Relaxed point defects in Ba3GeO5 (I4/mcm)

Each is one defect in a periodic cell, named by the atoms that it adds and removes. Nearby atoms may have rearranged, and its site needn't be the most stable one. Unless it was free, the lattice is the bulk crystal's, which may come from another functional.

One interstitial Cl atom (Ba24ClGe8O40, charge -1), loosely relaxed in r2SCAN:
73
Lattice="-7.3184 -7.3184 0 7.3184 -7.3184 0 0 0 11.6368" pbc="T T T"
Ba -2.282 -8.591 0.029
Ba 1.376 -2.27 0.034
Ba -1.281 -12.292 0.12
Ba 1.311 -9.646 0.072
Ba 4.979 -8.603 0.102
Ba -4.962 -5.955 0.066
Ba 2.325 -5.996 0.126
O 3.686 -3.685 0.105
Ba -1.24 -4.817 0.329
O 3.641 -10.893 0.368
O -2.697 -6.44 1.739
O 0.917 -11.956 1.842
O 2.587 -8.198 1.807
O -0.963 -9.896 1.929
O 4.695 -6.348 1.94
O 1.044 -4.607 1.928
O -0.803 -2.481 1.86
O -4.766 -8.334 2.047
Ba -3.617 -10.963 2.934
Ba -0.028 -14.567 2.963
Ba 3.576 -10.954 3
Ge 0.013 -10.935 2.992
Ge -3.663 -7.276 2.962
Ge 3.617 -7.333 2.963
Ge -0.025 -3.634 2.966
Ba -0.036 -7.327 3.068
O -1.211 -4.649 3.802
O 1.099 -9.999 4.031
O 4.541 -8.43 4.002
O -4.606 -6.163 3.979
O -0.944 -11.946 4.07
O -2.651 -8.207 4.08
O 2.631 -6.371 4.061
O 0.861 -2.801 4.213
O 3.69 -3.817 5.425
Ba -5.099 -8.604 5.61
O 7.248 -7.268 5.599
O 0.07 -7.234 5.652
Ba 4.96 -5.996 5.822
Ba 1.299 -12.294 5.908
Ba 2.281 -8.578 5.868
Ba -2.323 -5.942 5.927
Ba 1.392 -4.914 5.899
Ba -1.347 -2.322 5.864
O 3.605 -10.94 6.079
Ba -1.529 -9.596 6.06
O -3.803 -9.422 7.528
O -4.716 -6.67 7.545
O -0.812 -4.62 7.605
O -0.945 -12.032 7.713
O 0.887 -9.876 7.714
O 4.697 -8.272 7.691
O 2.724 -6.288 7.776
O 0.664 -2.313 7.777
O -2.014 -7.684 7.874
Ge -3.703 -7.883 8.392
Ba 3.561 -10.739 8.707
Ba 0.052 -14.57 8.789
Ge -0.011 -10.963 8.79
Ge 3.73 -7.32 8.818
Ba 0.19 -7.129 8.843
Ge -0.077 -3.544 8.808
Ba 3.656 -3.935 9.086
O 1.129 -11.885 9.802
Cl -2.626 -5.881 9.809
O 2.722 -8.33 9.878
O 1.03 -4.471 9.873
O -1.056 -10.135 9.952
O -4.392 -8.236 10.005
O 4.717 -6.387 9.953
O -1.18 -2.767 9.964
O -7.273 -7.28 11.537
O 0.022 -7.24 11.567

One interstitial Cl atom (Ba24ClGe8O40, charge +1), loosely relaxed in r2SCAN:
73
Lattice="-7.3184 -7.3184 0 7.3184 -7.3184 0 0 0 11.6368" pbc="T T T"
Ba 1.269 -9.655 0.018
Ba -2.336 -8.587 0.017
Ba 2.333 -6.047 0.015
Ba -1.272 -4.982 0.018
O 0.001 -7.316 0.226
Cl 7.312 -7.322 0.926
O 1.148 -11.834 1.815
O -1.1 -10.134 1.814
O -4.511 -8.475 1.814
O 2.816 -8.421 1.819
O -2.824 -6.217 1.814
O 4.507 -6.169 1.81
O 1.104 -4.494 1.818
O -1.157 -2.814 1.816
Ge 0.018 -10.997 2.899
Ge -3.681 -7.341 2.898
Ba -0.003 -7.32 2.934
Ge 3.676 -7.298 2.898
Ba -3.662 -3.662 2.903
Ba 3.66 -3.659 2.901
Ge -0.022 -3.642 2.901
Ba 7.318 -7.317 3.584
O -0.859 -12.047 4.044
O 0.901 -9.884 3.973
O -2.563 -8.222 3.97
O 4.729 -8.168 4.047
O -4.731 -6.471 4.049
O 2.561 -6.415 3.973
O -0.901 -4.763 3.973
O 0.844 -2.587 4.051
O -3.659 -3.661 5.654
O 3.655 -3.66 5.654
Ba -1.281 -9.661 5.784
Ba 2.341 -8.598 5.786
Ba -2.344 -6.043 5.785
Ba 1.274 -4.978 5.786
Ba 1.384 -12.202 5.864
Ba -4.889 -8.706 5.864
Ba 4.881 -5.932 5.864
Ba -1.386 -2.434 5.864
O -0.002 -7.323 5.951
O 7.315 -7.314 5.98
O 1.029 -10.008 7.605
O -2.689 -8.341 7.602
O 2.682 -6.301 7.598
O -1.02 -4.637 7.595
O -1.029 -11.925 7.655
O 4.616 -8.342 7.659
O -4.613 -6.29 7.658
O 1.019 -2.7 7.659
Ba -7.318 -7.317 8.476
Ge 0.005 -10.942 8.718
Ge -3.624 -7.322 8.719
Ba -0.001 -7.318 8.65
Ge 3.622 -7.313 8.718
Ba -3.659 -3.658 8.71
Ge -0.01 -3.697 8.716
Ba 3.657 -3.659 8.71
O 0.977 -11.941 9.813
O -0.962 -9.901 9.79
O -4.615 -8.3 9.816
O 2.589 -8.284 9.794
O -2.587 -6.349 9.789
O 4.609 -6.325 9.81
O 0.967 -4.728 9.789
O -0.999 -2.718 9.812
O 7.305 -7.329 10.94
O -3.665 -3.664 11.426
O 3.66 -3.658 11.425
Ba -1.429 -12.171 11.558
Ba 4.849 -8.749 11.559
Ba -4.854 -5.894 11.56
Ba 1.425 -2.47 11.557

One interstitial Cl atom (Ba24ClGe8O40, atomic moments summing to 0.9 μB), loosely relaxed in r2SCAN:
73
Lattice="-7.3184 -7.3184 0 7.3184 -7.3184 0 0 0 11.6368" pbc="T T T"
Ba -2.314 -8.64 0
Ba -1.324 -4.971 0.024
Ba 1.334 -2.303 0.008
O -3.636 -3.655 0.122
O -3.663 -10.969 0.253
O -0.537 -10.28 1.425
O 1.042 -12.313 1.822
O 2.644 -8.231 1.762
O 4.769 -6.419 1.833
O 0.922 -4.64 1.838
O -0.919 -2.53 1.789
O -4.831 -8.13 1.919
O -2.694 -6.311 1.852
Ge 0.169 -11.152 2.834
Ba 3.673 -10.954 2.826
Cl -1.832 -9.136 2.895
Ge 3.708 -7.367 2.886
Ba 0.239 -7.094 2.901
Ba 3.421 -3.859 2.886
Ge -0.044 -3.58 2.91
Ba -0.008 -14.625 2.962
Ge -3.823 -7.11 2.963
O -0.958 -11.956 3.944
O 1.175 -10.13 3.877
O 4.584 -8.417 4.007
O 2.739 -6.309 3.957
O -4.691 -5.949 3.977
O -1.106 -4.526 3.965
O 1.022 -2.717 4.031
O -3.114 -7.981 4.371
O 0.008 -7.294 5.536
O -0.018 -14.61 5.665
Ba -1.342 -9.623 5.801
Ba 2.329 -8.642 5.794
Ba 4.989 -5.975 5.775
Ba -2.356 -5.919 5.845
Ba 1.309 -12.24 5.874
Ba -5.067 -8.619 5.911
Ba 1.298 -4.962 5.853
Ba -1.329 -2.329 5.855
O 3.636 -3.658 5.993
O 3.664 -10.913 6.133
O -0.949 -12.024 7.632
O 0.826 -9.834 7.624
O -2.538 -8.196 7.632
O 4.806 -8.118 7.621
O 2.548 -6.425 7.586
O -4.733 -6.411 7.686
O -0.826 -4.788 7.665
O 0.87 -2.558 7.696
Ba 0 -14.595 8.67
Ba -3.644 -10.953 8.708
Ge -0.039 -10.944 8.709
Ge -3.619 -7.32 8.727
Ba -0.01 -7.313 8.723
Ge 3.664 -7.272 8.673
Ba -3.65 -3.671 8.762
Ge 0.006 -3.672 8.764
O 2.798 -8.391 9.735
O 1.077 -11.848 9.753
O -1.119 -10.066 9.803
O -4.483 -8.43 9.812
O -2.706 -6.245 9.807
O 4.489 -6.156 9.779
O 1.123 -4.522 9.847
O -1.131 -2.822 9.819
O 0.001 -0.03 11.302
O 0.027 -7.29 11.439
Ba 1.413 -9.643 11.523
Ba -1.298 -12.342 11.593
Ba 5 -8.619 11.58
Ba -4.967 -6.024 11.561
Ba 2.364 -5.986 11.585
